Relaxed structures from a DFT study of the Hf vacancy on Si-terminated C49 HfSi2(021)

They can include metastable forms and reference structures, such as a clean host or a free molecule. Learned potentials proposed many of the starting structures, and made any amorphous part.

A slab (Hf29Si60), relaxed in r2SCAN with the first 35 atoms held:
89
Lattice="9.1402 -8.1532 0 9.1402 8.1532 0 0 0 24" pbc="T T F"
Si 7.312 -5.188 6.5
Si 10.968 -5.188 6.5
Si 5.484 2.965 6.5
Si 9.14 2.965 6.5
Si 12.796 2.965 6.5
Si 1.828 -0.414 6.848
Si 5.484 -0.414 6.848
Si 9.14 -0.414 6.848
Si 12.796 -0.414 6.848
Si 16.452 -0.414 6.848
Hf 5.484 -3.113 7.535
Hf 9.14 -3.113 7.535
Hf 12.796 -3.113 7.535
Hf 7.312 5.04 7.535
Hf 10.968 5.04 7.535
Hf 9.14 -6.688 7.786
Hf 3.656 1.466 7.786
Hf 7.312 1.466 7.786
Hf 10.968 1.466 7.786
Hf 14.624 1.466 7.786
Si 3.656 -1.234 8.474
Si 7.312 -1.234 8.474
Si 10.968 -1.233 8.474
Si 14.624 -1.233 8.474
Si 9.14 6.92 8.474
Si 7.312 -4.613 8.822
Si 10.968 -4.613 8.822
Si 5.484 3.54 8.822
Si 9.14 3.54 8.822
Si 12.796 3.54 8.822
Si 1.828 1.339 9.758
Si 5.484 1.339 9.758
Si 9.14 1.339 9.758
Si 12.796 1.339 9.758
Si 16.452 1.339 9.758
Si 5.461 -2.043 10.123
Si 9.13 -2.029 10.099
Si 12.808 -2.034 10.127
Si 7.317 6.107 10.122
Si 10.966 6.089 10.135
Hf 5.479 -4.748 10.792
Hf 9.152 -4.713 10.779
Hf 12.784 -4.717 10.808
Hf 7.313 3.406 10.774
Hf 10.964 3.379 10.807
Hf 7.317 -0.15 11.121
Hf 3.652 -0.148 11.102
Hf 10.99 -0.14 11.089
Hf 14.606 -0.146 11.12
Hf 9.144 8.003 11.099
Si 3.642 -2.86 11.741
Si 7.278 -2.832 11.691
Si 10.97 -2.79 11.732
Si 14.646 -2.836 11.711
Si 9.145 5.29 11.731
Si 7.326 -6.196 12.094
Si 10.967 -6.217 12.107
Si 9.116 1.874 12.114
Si 12.807 1.857 12.107
Si 5.481 1.963 12.118
Si 9.27 -0.35 13.094
Si 1.826 -0.204 13.085
Si 5.452 -0.187 13.082
Si 16.472 -0.188 13.055
Si 9.043 -3.72 13.325
Si 12.734 -0.222 13.29
Si 12.8 -3.603 13.445
Si 7.316 4.415 13.436
Si 5.449 -3.725 13.469
Si 10.951 4.429 13.454
Hf 10.945 1.748 14.042
Hf 14.639 1.739 14.05
Hf 9.126 -6.404 14.102
Hf 7.316 1.677 14.109
Hf 3.652 1.762 14.122
Hf 7.237 -1.754 14.245
Hf 14.716 -1.782 14.232
Hf 3.635 -1.78 14.302
Hf 9.128 6.387 14.283
Si 10.895 -4.282 14.816
Si 7.316 -4.424 14.92
Si 5.465 3.777 14.944
Si 9.116 3.747 14.97
Si 12.779 3.702 14.967
Si 9.545 -2.438 15.352
Si 1.82 0.02 15.4
Si 5.436 0.022 15.401
Si 9.291 -0.047 15.415
Si 16.398 0.015 15.377

A slab (Hf29Si60), relaxed in r2SCAN with the first 35 atoms held:
89
Lattice="9.1402 -8.1532 0 9.1402 8.1532 0 0 0 24" pbc="T T F"
Si 7.312 -5.188 6.5
Si 10.968 -5.188 6.5
Si 5.484 2.965 6.5
Si 9.14 2.965 6.5
Si 12.796 2.965 6.5
Si 1.828 -0.414 6.848
Si 5.484 -0.414 6.848
Si 9.14 -0.414 6.848
Si 12.796 -0.414 6.848
Si 16.452 -0.414 6.848
Hf 5.484 -3.113 7.535
Hf 9.14 -3.113 7.535
Hf 12.796 -3.113 7.535
Hf 7.312 5.04 7.535
Hf 10.968 5.04 7.535
Hf 9.14 -6.688 7.786
Hf 3.656 1.466 7.786
Hf 7.312 1.466 7.786
Hf 10.968 1.466 7.786
Hf 14.624 1.466 7.786
Si 3.656 -1.234 8.474
Si 7.312 -1.234 8.474
Si 10.968 -1.233 8.474
Si 14.624 -1.233 8.474
Si 9.14 6.92 8.474
Si 7.312 -4.613 8.822
Si 10.968 -4.613 8.822
Si 5.484 3.54 8.822
Si 9.14 3.54 8.822
Si 12.796 3.54 8.822
Si 1.828 1.339 9.758
Si 5.484 1.339 9.758
Si 9.14 1.339 9.758
Si 12.796 1.339 9.758
Si 16.452 1.339 9.758
Si 5.488 -2.049 10.126
Si 12.799 -2.038 10.13
Si 7.32 6.103 10.126
Si 10.97 6.093 10.134
Si 9.139 -2.026 10.151
Hf 5.497 -4.745 10.775
Hf 9.163 -4.719 10.808
Hf 12.791 -4.741 10.779
Hf 7.308 3.405 10.788
Hf 10.96 3.395 10.797
Hf 3.654 -0.162 11.096
Hf 14.611 -0.154 11.109
Hf 7.335 -0.148 11.116
Hf 10.946 -0.102 11.08
Hf 9.136 7.991 11.101
Si 3.654 -2.863 11.733
Si 7.309 -2.845 11.722
Si 10.996 -2.804 11.746
Si 14.626 -2.849 11.721
Si 9.135 5.289 11.745
Si 7.331 -6.209 12.104
Si 10.976 -6.239 12.119
Si 5.473 1.932 12.095
Si 9.117 1.885 12.1
Si 12.817 1.98 12.112
Si 1.825 -0.251 13.068
Si 5.489 -0.225 13.051
Si 12.751 -0.169 13.067
Si 16.445 -0.228 13.064
Si 9.189 -0.176 13.282
Si 12.937 -3.892 13.422
Si 5.505 -3.73 13.433
Si 9.146 -3.739 13.47
Si 7.311 4.431 13.45
Si 10.971 4.438 13.458
Hf 10.98 1.748 14.036
Hf 9.139 -6.449 14.105
Hf 3.683 1.64 14.112
Hf 7.288 1.746 14.055
Hf 14.652 1.735 14.06
Si 11.273 -2.361 14.205
Hf 7.255 -1.8 14.232
Hf 3.682 -1.788 14.291
Hf 14.59 -1.78 14.292
Hf 9.131 6.374 14.312
Si 9.142 3.698 14.944
Si 12.819 3.712 14.946
Si 11.046 -4.552 15.036
Si 7.318 -4.405 14.974
Si 5.547 3.74 15.018
Si 12.293 -0.462 15.328
Si 1.831 -0.033 15.383
Si 5.571 -0.023 15.379
Si 16.393 -0.017 15.381

A slab (Hf29Si60), relaxed in r2SCAN with the first 35 atoms held:
89
Lattice="9.1402 -8.1532 0 9.1402 8.1532 0 0 0 24" pbc="T T F"
Si 7.312 -5.188 6.5
Si 10.968 -5.188 6.5
Si 5.484 2.965 6.5
Si 9.14 2.965 6.5
Si 12.796 2.965 6.5
Si 1.828 -0.414 6.848
Si 5.484 -0.414 6.848
Si 9.14 -0.414 6.848
Si 12.796 -0.414 6.848
Si 16.452 -0.414 6.848
Hf 5.484 -3.113 7.535
Hf 9.14 -3.113 7.535
Hf 12.796 -3.113 7.535
Hf 7.312 5.04 7.535
Hf 10.968 5.04 7.535
Hf 9.14 -6.688 7.786
Hf 3.656 1.466 7.786
Hf 7.312 1.466 7.786
Hf 10.968 1.466 7.786
Hf 14.624 1.466 7.786
Si 3.656 -1.234 8.474
Si 7.312 -1.234 8.474
Si 10.968 -1.233 8.474
Si 14.624 -1.233 8.474
Si 9.14 6.92 8.474
Si 7.312 -4.613 8.822
Si 10.968 -4.613 8.822
Si 5.484 3.54 8.822
Si 9.14 3.54 8.822
Si 12.796 3.54 8.822
Si 1.828 1.339 9.758
Si 5.484 1.339 9.758
Si 9.14 1.339 9.758
Si 12.796 1.339 9.758
Si 16.452 1.339 9.758
Si 5.483 -2.051 10.13
Si 9.121 -2.038 10.128
Si 12.82 -2.048 10.128
Si 7.311 6.115 10.121
Si 10.969 6.104 10.132
Hf 12.807 -4.771 10.772
Hf 5.49 -4.74 10.8
Hf 9.15 -4.742 10.796
Hf 7.306 3.424 10.782
Hf 10.962 3.405 10.799
Hf 3.655 -0.157 11.104
Hf 7.325 -0.162 11.102
Hf 14.586 -0.166 11.122
Hf 10.979 -0.124 11.063
Hf 9.14 7.998 11.105
Si 10.985 -2.843 11.569
Si 9.13 5.304 11.748
Si 3.664 -2.854 11.757
Si 7.339 -2.854 11.764
Si 14.607 -2.858 11.752
Si 7.306 -6.232 12.089
Si 10.975 -6.22 12.146
Si 5.518 1.914 12.1
Si 9.107 1.941 12.089
Si 12.794 1.951 12.126
Si 5.511 -0.256 13.055
Si 16.421 -0.256 13.052
Si 1.828 -0.231 13.085
Si 9.195 -0.248 13.056
Si 12.714 -0.161 13.204
Si 12.985 -3.86 13.406
Si 9.068 -3.77 13.474
Si 5.504 -3.704 13.47
Si 7.302 4.441 13.469
Si 10.966 4.472 13.469
Si 11.111 -2.561 13.938
Hf 10.91 1.769 14.02
Hf 9.046 -6.497 14.069
Hf 3.75 1.634 14.073
Hf 7.34 1.734 14.095
Hf 14.665 1.775 14.056
Hf 3.658 -1.764 14.323
Hf 7.32 -1.751 14.333
Hf 14.613 -1.792 14.324
Hf 9.128 6.411 14.318
Si 12.8 3.721 14.95
Si 7.318 -4.403 15.011
Si 5.525 3.719 15.026
Si 9.135 3.779 14.964
Si 11.839 -0.769 15.336
Si 9.347 -0.148 15.358
Si 5.529 -0.01 15.372
Si 16.354 -0.013 15.372
Si 1.823 0.116 15.398

A slab (Hf29Si60), relaxed in r2SCAN with the first 35 atoms held:
89
Lattice="9.1402 -8.1532 0 9.1402 8.1532 0 0 0 24" pbc="T T F"
Si 7.312 -5.188 6.5
Si 10.968 -5.188 6.5
Si 5.484 2.965 6.5
Si 9.14 2.965 6.5
Si 12.796 2.965 6.5
Si 1.828 -0.414 6.848
Si 5.484 -0.414 6.848
Si 9.14 -0.414 6.848
Si 12.796 -0.414 6.848
Si 16.452 -0.414 6.848
Hf 5.484 -3.113 7.535
Hf 9.14 -3.113 7.535
Hf 12.796 -3.113 7.535
Hf 7.312 5.04 7.535
Hf 10.968 5.04 7.535
Hf 9.14 -6.688 7.786
Hf 3.656 1.466 7.786
Hf 7.312 1.466 7.786
Hf 10.968 1.466 7.786
Hf 14.624 1.466 7.786
Si 3.656 -1.234 8.474
Si 7.312 -1.234 8.474
Si 10.968 -1.233 8.474
Si 14.624 -1.233 8.474
Si 9.14 6.92 8.474
Si 7.312 -4.613 8.822
Si 10.968 -4.613 8.822
Si 5.484 3.54 8.822
Si 9.14 3.54 8.822
Si 12.796 3.54 8.822
Si 1.828 1.339 9.758
Si 5.484 1.339 9.758
Si 9.14 1.339 9.758
Si 12.796 1.339 9.758
Si 16.452 1.339 9.758
Si 5.473 -2.048 10.116
Si 9.131 -2.045 10.118
Si 7.31 6.123 10.121
Si 10.973 6.104 10.125
Si 12.81 -2.035 10.159
Hf 9.139 -4.758 10.767
Hf 5.481 -4.746 10.79
Hf 12.79 -4.739 10.803
Hf 7.305 3.431 10.759
Hf 10.989 3.408 10.789
Hf 3.656 -0.154 11.095
Hf 7.319 -0.158 11.081
Hf 10.976 -0.151 11.138
Hf 14.585 -0.161 11.146
Hf 9.156 8.004 11.096
Si 10.955 -2.879 11.628
Si 7.317 -2.857 11.724
Si 9.146 5.307 11.733
Si 3.667 -2.855 11.753
Si 14.624 -2.856 11.753
Si 7.309 -6.217 12.09
Si 5.506 1.935 12.096
Si 12.803 1.88 12.109
Si 9.131 2.066 12.094
Si 10.971 -6.207 12.152
Si 5.499 -0.247 13.045
Si 16.468 -0.22 13.047
Si 1.839 -0.22 13.083
Si 9.107 -0.05 13.057
Si 8.941 -3.849 13.383
Si 12.952 -3.801 13.447
Si 12.761 -0.156 13.406
Si 7.365 4.425 13.43
Si 5.472 -3.706 13.463
Si 10.98 4.47 13.456
Si 10.268 -1.955 13.824
Hf 7.31 1.722 14.047
Hf 9.065 -6.488 14.076
Hf 3.755 1.663 14.068
Hf 10.94 1.809 14.051
Hf 14.659 1.769 14.059
Hf 3.655 -1.764 14.317
Hf 7.352 -1.75 14.283
Hf 14.749 -1.807 14.287
Hf 9.158 6.404 14.304
Si 7.266 -4.38 15.028
Si 12.251 -2.119 14.964
Si 5.59 3.702 14.963
Si 12.798 3.729 14.952
Si 9.141 3.764 14.958
Si 9.291 -0.063 15.387
Si 5.522 -0.027 15.357
Si 16.415 0.006 15.37
Si 1.841 0.126 15.393

A slab (Hf29Si60), relaxed in r2SCAN with the first 35 atoms held:
89
Lattice="9.1402 -8.1532 0 9.1402 8.1532 0 0 0 24" pbc="T T F"
Si 7.312 -5.188 6.5
Si 10.968 -5.188 6.5
Si 5.484 2.965 6.5
Si 9.14 2.965 6.5
Si 12.796 2.965 6.5
Si 1.828 -0.414 6.848
Si 5.484 -0.414 6.848
Si 9.14 -0.414 6.848
Si 12.796 -0.414 6.848
Si 16.452 -0.414 6.848
Hf 5.484 -3.113 7.535
Hf 9.14 -3.113 7.535
Hf 12.796 -3.113 7.535
Hf 7.312 5.04 7.535
Hf 10.968 5.04 7.535
Hf 9.14 -6.688 7.786
Hf 3.656 1.466 7.786
Hf 7.312 1.466 7.786
Hf 10.968 1.466 7.786
Hf 14.624 1.466 7.786
Si 3.656 -1.234 8.474
Si 7.312 -1.234 8.474
Si 10.968 -1.233 8.474
Si 14.624 -1.233 8.474
Si 9.14 6.92 8.474
Si 7.312 -4.613 8.822
Si 10.968 -4.613 8.822
Si 5.484 3.54 8.822
Si 9.14 3.54 8.822
Si 12.796 3.54 8.822
Si 1.828 1.339 9.758
Si 5.484 1.339 9.758
Si 9.14 1.339 9.758
Si 12.796 1.339 9.758
Si 16.452 1.339 9.758
Si 5.478 -2.039 10.121
Si 9.137 -2.039 10.12
Si 12.79 -2.041 10.126
Si 7.31 6.113 10.122
Si 10.964 6.107 10.127
Hf 5.478 -4.745 10.782
Hf 9.155 -4.726 10.777
Hf 12.787 -4.733 10.78
Hf 7.311 3.408 10.782
Hf 10.969 3.406 10.808
Hf 7.346 -0.152 11.12
Hf 10.957 -0.152 11.14
Hf 14.596 -0.155 11.108
Hf 3.662 -0.146 11.104
Hf 9.14 8.006 11.098
Si 3.657 -2.844 11.734
Si 7.298 -2.832 11.715
Si 10.984 -2.816 11.744
Si 14.63 -2.84 11.713
Si 9.139 5.31 11.73
Si 7.324 -6.181 12.093
Si 10.975 -6.214 12.098
Si 9.124 1.902 12.111
Si 12.802 1.879 12.102
Si 5.47 1.956 12.093
Si 16.451 -0.182 13.043
Si 1.832 -0.204 13.068
Si 5.496 -0.195 13.06
Si 9.137 -0.159 13.314
Si 12.778 -0.215 13.289
Si 9.048 -3.757 13.361
Si 5.45 -3.699 13.426
Si 12.794 -3.659 13.416
Si 7.312 4.464 13.424
Si 10.963 4.547 13.446
Hf 14.637 1.766 14.037
Hf 10.974 1.934 14.011
Hf 9.132 -6.431 14.083
Hf 3.671 1.754 14.097
Hf 7.266 1.789 14.058
Hf 14.703 -1.779 14.245
Hf 7.249 -1.826 14.305
Hf 3.667 -1.716 14.312
Hf 9.118 6.434 14.295
Si 10.901 -4.352 14.843
Si 7.254 -4.459 14.905
Si 10.947 -0.486 14.869
Si 5.452 3.78 14.92
Si 9.122 3.789 14.949
Si 12.8 3.788 14.962
Si 9.702 -2.405 15.326
Si 1.825 0.038 15.383
Si 5.559 0.033 15.381
Si 16.371 0.028 15.369

A slab (Hf29Si60), relaxed in r2SCAN with the first 35 atoms held:
89
Lattice="9.1402 -8.1532 0 9.1402 8.1532 0 0 0 24" pbc="T T F"
Si 7.312 -5.188 6.5
Si 10.968 -5.188 6.5
Si 5.484 2.965 6.5
Si 9.14 2.965 6.5
Si 12.796 2.965 6.5
Si 1.828 -0.414 6.848
Si 5.484 -0.414 6.848
Si 9.14 -0.414 6.848
Si 12.796 -0.414 6.848
Si 16.452 -0.414 6.848
Hf 5.484 -3.113 7.535
Hf 9.14 -3.113 7.535
Hf 12.796 -3.113 7.535
Hf 7.312 5.04 7.535
Hf 10.968 5.04 7.535
Hf 9.14 -6.688 7.786
Hf 3.656 1.466 7.786
Hf 7.312 1.466 7.786
Hf 10.968 1.466 7.786
Hf 14.624 1.466 7.786
Si 3.656 -1.234 8.474
Si 7.312 -1.234 8.474
Si 10.968 -1.233 8.474
Si 14.624 -1.233 8.474
Si 9.14 6.92 8.474
Si 7.312 -4.613 8.822
Si 10.968 -4.613 8.822
Si 5.484 3.54 8.822
Si 9.14 3.54 8.822
Si 12.796 3.54 8.822
Si 1.828 1.339 9.758
Si 5.484 1.339 9.758
Si 9.14 1.339 9.758
Si 12.796 1.339 9.758
Si 16.452 1.339 9.758
Si 5.484 -2.024 10.096
Si 9.157 -2.04 10.112
Si 12.812 -2.034 10.105
Si 7.296 6.119 10.104
Si 10.952 6.113 10.112
Hf 9.134 -4.779 10.761
Hf 5.484 -4.729 10.784
Hf 12.802 -4.744 10.794
Hf 7.306 3.409 10.794
Hf 10.975 3.374 10.762
Hf 3.646 -0.151 11.089
Hf 7.323 -0.151 11.089
Hf 10.974 -0.157 11.098
Hf 14.624 -0.15 11.101
Hf 9.134 7.997 11.098
Si 10.988 -2.857 11.726
Si 14.624 -2.835 11.745
Si 9.12 5.296 11.726
Si 3.672 -2.852 11.752
Si 7.297 -2.852 11.752
Si 7.234 -6.223 12.149
Si 10.97 -6.221 12.114
Si 5.484 1.887 12.107
Si 9.139 1.933 12.114
Si 12.874 1.93 12.149
Si 5.484 -0.319 13.063
Si 1.83 -0.235 13.08
Si 9.138 -0.235 13.08
Si 12.815 -0.172 13.12
Si 16.434 -0.172 13.12
Si 9.179 -3.678 13.193
Si 10.929 4.475 13.194
Si 5.484 -3.635 13.288
Si 12.839 -3.663 13.425
Si 7.269 4.491 13.424
Hf 9.166 -6.457 14.102
Hf 3.684 1.698 14.11
Hf 7.284 1.698 14.111
Hf 10.943 1.697 14.102
Hf 3.603 -1.824 14.303
Hf 7.365 -1.824 14.302
Hf 10.931 -1.814 14.287
Hf 14.625 -1.742 14.346
Hf 9.177 6.338 14.287
Si 11.097 -4.502 14.962
Si 9.009 3.65 14.963
Si 5.486 3.753 14.983
Si 5.484 -0.085 15.383
Si 1.823 0.022 15.397
Si 9.146 0.022 15.397
Si 12.742 0.042 15.428
Si 16.508 0.042 15.429
Si 8.891 -3.899 15.507
Si 11.216 4.254 15.507

A slab (Hf29Si60), relaxed in r2SCAN with the first 35 atoms held:
89
Lattice="9.1402 -8.1532 0 9.1402 8.1532 0 0 0 24" pbc="T T F"
Si 7.312 -5.188 6.5
Si 10.968 -5.188 6.5
Si 5.484 2.965 6.5
Si 9.14 2.965 6.5
Si 12.796 2.965 6.5
Si 1.828 -0.414 6.848
Si 5.484 -0.414 6.848
Si 9.14 -0.414 6.848
Si 12.796 -0.414 6.848
Si 16.452 -0.414 6.848
Hf 5.484 -3.113 7.535
Hf 9.14 -3.113 7.535
Hf 12.796 -3.113 7.535
Hf 7.312 5.04 7.535
Hf 10.968 5.04 7.535
Hf 9.14 -6.688 7.786
Hf 3.656 1.466 7.786
Hf 7.312 1.466 7.786
Hf 10.968 1.466 7.786
Hf 14.624 1.466 7.786
Si 3.656 -1.234 8.474
Si 7.312 -1.234 8.474
Si 10.968 -1.233 8.474
Si 14.624 -1.233 8.474
Si 9.14 6.92 8.474
Si 7.312 -4.613 8.822
Si 10.968 -4.613 8.822
Si 5.484 3.54 8.822
Si 9.14 3.54 8.822
Si 12.796 3.54 8.822
Si 1.828 1.339 9.758
Si 5.484 1.339 9.758
Si 9.14 1.339 9.758
Si 12.796 1.339 9.758
Si 16.452 1.339 9.758
Si 5.468 -2.042 10.102
Si 9.144 -2.049 10.11
Si 12.815 -2.042 10.11
Si 7.327 6.102 10.131
Si 10.96 6.11 10.127
Hf 9.134 -4.755 10.792
Hf 5.482 -4.744 10.771
Hf 12.811 -4.737 10.782
Hf 7.316 3.392 10.795
Hf 10.96 3.413 10.787
Hf 7.318 -0.141 11.03
Hf 3.676 -0.156 11.114
Hf 10.947 -0.163 11.1
Hf 14.619 -0.155 11.113
Hf 9.144 8.004 11.113
Si 3.662 -2.857 11.74
Si 14.638 -2.851 11.737
Si 10.954 -2.865 11.753
Si 9.146 5.299 11.758
Si 7.268 -2.793 11.868
Si 10.989 -6.196 12.123
Si 5.506 1.859 12.091
Si 9.153 1.88 12.103
Si 12.776 1.93 12.101
Si 7.3 -6.186 12.154
Si 5.657 -0.386 13.072
Si 9.016 -0.348 13.085
Si 12.747 -0.264 13.062
Si 1.846 -0.217 13.071
Si 16.448 -0.207 13.086
Si 9.126 -3.651 13.25
Si 5.399 -3.714 13.323
Si 12.849 -3.69 13.39
Si 7.327 4.438 13.472
Si 11.007 4.436 13.482
Hf 9.191 -6.412 14.111
Hf 3.735 1.682 14.062
Hf 7.331 1.695 14.068
Hf 10.96 1.715 14.064
Hf 14.525 1.683 14.084
Hf 14.634 -1.754 14.309
Hf 3.692 -1.733 14.343
Hf 9.138 6.413 14.319
Hf 10.899 -1.799 14.357
Si 11.221 -4.603 14.945
Si 5.446 3.756 14.97
Si 9.169 3.767 14.969
Si 12.902 3.784 15.004
Si 5.672 -0.155 15.355
Si 8.998 -0.095 15.368
Si 1.866 0.022 15.382
Si 12.738 -0.027 15.374
Si 16.439 0.13 15.395
Si 9.126 -3.874 15.571

A slab (Hf29Si60), relaxed in r2SCAN with the first 35 atoms held:
89
Lattice="9.1402 -8.1532 0 9.1402 8.1532 0 0 0 24" pbc="T T F"
Si 7.312 -5.188 6.5
Si 10.968 -5.188 6.5
Si 5.484 2.965 6.5
Si 9.14 2.965 6.5
Si 12.796 2.965 6.5
Si 1.828 -0.414 6.848
Si 5.484 -0.414 6.848
Si 9.14 -0.414 6.848
Si 12.796 -0.414 6.848
Si 16.452 -0.414 6.848
Hf 5.484 -3.113 7.535
Hf 9.14 -3.113 7.535
Hf 12.796 -3.113 7.535
Hf 7.312 5.04 7.535
Hf 10.968 5.04 7.535
Hf 9.14 -6.688 7.786
Hf 3.656 1.466 7.786
Hf 7.312 1.466 7.786
Hf 10.968 1.466 7.786
Hf 14.624 1.466 7.786
Si 3.656 -1.234 8.474
Si 7.312 -1.234 8.474
Si 10.968 -1.233 8.474
Si 14.624 -1.233 8.474
Si 9.14 6.92 8.474
Si 7.312 -4.613 8.822
Si 10.968 -4.613 8.822
Si 5.484 3.54 8.822
Si 9.14 3.54 8.822
Si 12.796 3.54 8.822
Si 1.828 1.339 9.758
Si 5.484 1.339 9.758
Si 9.14 1.339 9.758
Si 12.796 1.339 9.758
Si 16.452 1.339 9.758
Si 5.476 -2.048 10.13
Si 9.128 -2.044 10.109
Si 12.808 -2.044 10.109
Si 7.32 6.105 10.13
Si 10.968 6.095 10.131
Hf 5.48 -4.744 10.786
Hf 9.143 -4.73 10.797
Hf 12.794 -4.73 10.797
Hf 7.316 3.409 10.786
Hf 10.968 3.386 10.797
Hf 10.968 -0.151 11.042
Hf 3.66 -0.164 11.104
Hf 7.334 -0.159 11.118
Hf 14.602 -0.159 11.118
Hf 9.136 7.989 11.104
Si 3.648 -2.86 11.737
Si 7.301 -2.842 11.725
Si 14.635 -2.842 11.725
Si 9.148 5.293 11.737
Si 10.968 -2.797 11.757
Si 7.304 -6.203 12.106
Si 10.968 -6.212 12.119
Si 5.492 1.95 12.106
Si 9.139 1.877 12.109
Si 12.797 1.877 12.109
Si 9.274 -0.35 13.091
Si 12.662 -0.35 13.091
Si 1.828 -0.225 13.068
Si 5.495 -0.212 13.069
Si 16.441 -0.212 13.069
Si 5.488 -3.715 13.447
Si 9.089 -3.689 13.436
Si 12.847 -3.689 13.433
Si 7.308 4.438 13.448
Si 10.968 4.426 13.473
Hf 9.124 -6.435 14.084
Hf 3.672 1.718 14.084
Hf 7.326 1.722 14.072
Hf 10.968 1.691 14.075
Hf 14.61 1.723 14.073
Hf 3.66 -1.764 14.307
Hf 7.328 -1.736 14.349
Hf 14.609 -1.736 14.349
Hf 9.136 6.389 14.307
Si 10.969 -4.426 14.707
Si 7.303 -4.386 14.958
Si 9.115 3.745 14.961
Si 12.821 3.745 14.961
Si 5.491 3.768 14.958
Si 9.304 -0.146 15.374
Si 12.632 -0.146 15.374
Si 1.828 0.006 15.381
Si 5.508 0.015 15.387
Si 16.428 0.015 15.387

A slab (Hf29Si60), relaxed in r2SCAN with the first 35 atoms held:
89
Lattice="9.1402 -8.1532 0 9.1402 8.1532 0 0 0 24" pbc="T T F"
Si 7.312 -5.188 6.5
Si 10.968 -5.188 6.5
Si 5.484 2.965 6.5
Si 9.14 2.965 6.5
Si 12.796 2.965 6.5
Si 1.828 -0.414 6.848
Si 5.484 -0.414 6.848
Si 9.14 -0.414 6.848
Si 12.796 -0.414 6.848
Si 16.452 -0.414 6.848
Hf 5.484 -3.113 7.535
Hf 9.14 -3.113 7.535
Hf 12.796 -3.113 7.535
Hf 7.312 5.04 7.535
Hf 10.968 5.04 7.535
Hf 9.14 -6.688 7.786
Hf 3.656 1.466 7.786
Hf 7.312 1.466 7.786
Hf 10.968 1.466 7.786
Hf 14.624 1.466 7.786
Si 3.656 -1.234 8.474
Si 7.312 -1.234 8.474
Si 10.968 -1.233 8.474
Si 14.624 -1.233 8.474
Si 9.14 6.92 8.474
Si 7.312 -4.613 8.822
Si 10.968 -4.613 8.822
Si 5.484 3.54 8.822
Si 9.14 3.54 8.822
Si 12.796 3.54 8.822
Si 1.828 1.339 9.758
Si 5.484 1.339 9.758
Si 9.14 1.339 9.758
Si 12.796 1.339 9.758
Si 16.452 1.339 9.758
Si 5.469 -2.037 10.112
Si 9.149 -2.049 10.121
Si 12.815 -2.038 10.11
Si 7.309 6.109 10.12
Si 10.951 6.111 10.112
Hf 9.132 -4.784 10.763
Hf 5.484 -4.734 10.762
Hf 12.798 -4.744 10.793
Hf 7.308 3.403 10.787
Hf 10.975 3.394 10.778
Hf 7.315 -0.162 11.09
Hf 10.975 -0.158 11.097
Hf 3.65 -0.146 11.092
Hf 14.621 -0.145 11.099
Hf 9.135 7.994 11.108
Si 3.667 -2.85 11.735
Si 7.3 -2.865 11.736
Si 10.988 -2.855 11.724
Si 14.623 -2.841 11.743
Si 9.129 5.296 11.721
Si 7.229 -6.211 12.145
Si 10.97 -6.218 12.117
Si 5.488 1.912 12.112
Si 9.146 1.936 12.11
Si 12.891 1.988 12.19
Si 5.501 -0.272 13.065
Si 1.837 -0.228 13.074
Si 9.132 -0.232 13.077
Si 12.824 -0.149 13.108
Si 16.409 -0.15 13.115
Si 9.174 -3.684 13.193
Si 5.388 -3.724 13.335
Si 12.835 -3.671 13.426
Si 7.296 4.448 13.446
Si 10.902 4.459 13.374
Hf 9.164 -6.462 14.101
Hf 3.677 1.695 14.113
Hf 7.307 1.712 14.101
Hf 10.966 1.704 14.099
Hf 3.664 -1.811 14.307
Hf 7.353 -1.84 14.285
Hf 10.925 -1.81 14.284
Hf 14.615 -1.747 14.342
Hf 9.137 6.374 14.29
Si 11.065 -4.51 14.95
Si 5.475 3.748 14.973
Si 9.119 3.769 14.962
Si 12.583 3.757 14.964
Si 5.526 -0.058 15.384
Si 1.833 -0.025 15.392
Si 9.13 0.005 15.394
Si 12.765 -0.02 15.416
Si 16.47 0.046 15.423
Si 8.853 -3.911 15.501
